Relaxed surfaces of HfZr4C5 (R-3m)

Miller indices refer to the conventional cell with roughly a = 3.3 Å, c = 40.7 Å. A slab's termination, or an adsorbate's site, needn't be the most stable one. Unless it was free, the lattice is the bulk crystal's, which may come from another functional.

A (1 0 -1 10) slab (25 C, 5 Hf and 20 Zr atoms), relaxed in r2SCAN:
50
Lattice="3.321 0 0 0 16.6098 0 0 0 24.4293" pbc="T T F"
C 0 3.318 7.525
C 0 6.66 7.528
C 0 10.006 7.548
C 0 16.59 7.539
Zr 1.66 1.649 7.586
Zr 1.66 4.989 7.583
Zr 1.66 8.33 7.593
Hf 1.66 11.637 7.644
C 0 13.26 7.57
Zr 1.66 14.925 7.61
C 1.66 1.65 9.837
C 1.66 4.985 9.834
C 1.66 8.317 9.845
Zr 0 3.318 9.866
Zr 0 6.651 9.871
Zr 0 9.979 9.892
C 1.66 11.653 9.86
Hf 0 13.291 9.898
C 1.66 14.925 9.866
Zr 0 16.596 9.881
Zr 1.66 1.648 12.208
C 0 3.314 12.206
Zr 1.66 4.982 12.208
C 0 6.645 12.215
Zr 1.66 8.308 12.222
C 0 9.976 12.223
Zr 1.66 11.641 12.221
C 0 13.314 12.207
Hf 1.66 14.95 12.215
C 0 16.585 12.222
Hf 0 -0.001 14.532
Zr 0 3.311 14.537
Zr 0 13.304 14.548
C 1.66 1.637 14.57
C 1.66 4.973 14.584
Zr 0 6.639 14.558
C 1.66 8.305 14.595
Zr 0 9.972 14.563
C 1.66 11.64 14.592
C 1.66 14.975 14.563
Hf 1.66 1.653 16.786
Zr 1.66 4.959 16.836
Zr 1.66 8.301 16.847
Zr 1.66 11.641 16.843
Zr 1.66 14.974 16.819
C 0 0.03 16.859
C 0 3.284 16.882
C 0 6.63 16.901
C 0 9.972 16.904
C 0 13.309 16.89
